Relaxed structures: P6/mmm TiB2(0001) on P63/mmc Ti(10-11)

4 cells of TiB2(0001) on 2 of Ti(10-11), with [11-20] along [1-210]; the film is strained by +0.9% and −3.2% in the plane and +0.4% along its normal. The learned potential PET-MAD placed the film on the substrate, for up to three pairs of terminations. DFT then relaxed up to 6 Å on each side of the interface, with the rest of the substrate held and the rest of the film rigid, and the same atoms of each slab alone.

The interface (32 B and 40 Ti atoms), relaxed in r2SCAN+rVV10:
72
Lattice="2.93 0 0 0 10.5726 0 0 0 38.4" pbc="T T F"
Ti 2.921 5.172 7.151
Ti 1.456 10.459 7.151
Ti 1.454 2.736 7.536
Ti 2.919 8.022 7.536
Ti 0.001 1.008 9.178
Ti 1.466 6.294 9.178
Ti 2.926 3.883 9.61
Ti 1.461 9.17 9.61
Ti 1.464 2.244 11.444
Ti 2.929 7.53 11.444
Ti 1.465 5.09 11.812
Ti 0 10.376 11.812
Ti 0 3.461 13.667
Ti 1.465 8.748 13.667
Ti 1.473 1.025 14.008
Ti 2.922 6.311 14.008
Ti 1.511 4.702 15.938
Ti 2.886 9.989 15.939
Ti 0.13 2.249 16.147
Ti 1.333 7.533 16.148
Ti 2.14 0.927 18.49
Ti 0.741 3.571 18.494
Ti 2.28 6.214 18.488
Ti 0.749 8.858 18.494
B 0.729 0.051 20.065
B 0.728 1.805 20.07
B 2.198 2.692 20.068
B 2.22 4.449 20.064
B 0.761 5.338 20.064
B 0.762 7.091 20.069
B 2.222 7.978 20.067
B 2.2 9.735 20.065
Ti 2.202 0.928 21.695
Ti 0.745 3.572 21.694
Ti 2.218 6.214 21.695
Ti 0.745 8.858 21.694
B 0.743 0.051 23.312
B 0.743 1.806 23.312
B 2.208 2.695 23.311
B 2.211 4.449 23.312
B 0.747 5.338 23.312
B 0.747 7.093 23.312
B 2.211 7.981 23.311
B 2.209 9.736 23.312
Ti 2.21 0.929 24.93
Ti 0.745 3.572 24.93
Ti 2.21 6.215 24.93
Ti 0.745 8.858 24.93
B 0.745 0.051 26.546
B 0.745 1.807 26.546
B 2.21 2.694 26.546
B 2.21 4.451 26.546
B 0.745 5.337 26.546
B 0.745 7.094 26.546
B 2.21 7.98 26.546
B 2.21 9.737 26.546
Ti 2.209 0.929 28.145
Ti 0.744 3.572 28.145
Ti 2.209 6.215 28.145
Ti 0.744 8.858 28.145
B 0.743 0.052 29.776
B 0.743 1.805 29.776
B 2.208 2.695 29.776
B 2.208 4.448 29.776
B 0.743 5.338 29.776
B 0.743 7.091 29.776
B 2.208 7.981 29.776
B 2.208 9.735 29.776
Ti 2.207 0.929 31.366
Ti 0.742 3.572 31.366
Ti 2.207 6.215 31.366
Ti 0.742 8.858 31.366

The strained slab of P6/mmm TiB2(0001) alone (32 B and 16 Ti atoms), relaxed in r2SCAN+rVV10:
48
Lattice="2.93 0 0 0 10.5726 0 0 0 25.6" pbc="T T F"
B 0.748 0.083 7.183
B 0.748 1.858 7.183
B 2.213 2.726 7.183
B 2.213 4.501 7.183
B 0.748 5.369 7.183
B 0.748 7.144 7.183
B 2.213 8.012 7.183
B 2.213 9.787 7.183
Ti 2.213 0.97 8.692
Ti 0.749 3.613 8.692
Ti 2.213 6.257 8.692
Ti 0.749 8.9 8.692
B 0.749 0.093 10.347
B 0.749 1.848 10.347
B 2.213 2.736 10.347
B 2.213 4.491 10.347
B 0.749 5.379 10.347
B 0.749 7.134 10.347
B 2.213 8.022 10.347
B 2.213 9.777 10.347
Ti 2.214 0.971 11.966
Ti 0.749 3.614 11.966
Ti 2.214 6.257 11.966
Ti 0.749 8.9 11.966
B 0.749 0.093 13.581
B 0.748 1.849 13.582
B 2.214 2.736 13.581
B 2.213 4.492 13.582
B 0.749 5.379 13.581
B 0.748 7.135 13.582
B 2.214 8.022 13.581
B 2.213 9.779 13.582
Ti 2.213 0.971 15.181
Ti 0.748 3.614 15.181
Ti 2.213 6.257 15.181
Ti 0.748 8.9 15.181
B 0.746 0.093 16.811
B 0.746 1.847 16.812
B 2.211 2.736 16.811
B 2.211 4.49 16.812
B 0.746 5.38 16.811
B 0.746 7.133 16.812
B 2.211 8.023 16.811
B 2.211 9.776 16.812
Ti 2.211 0.971 18.401
Ti 0.746 3.614 18.401
Ti 2.211 6.257 18.401
Ti 0.746 8.9 18.401
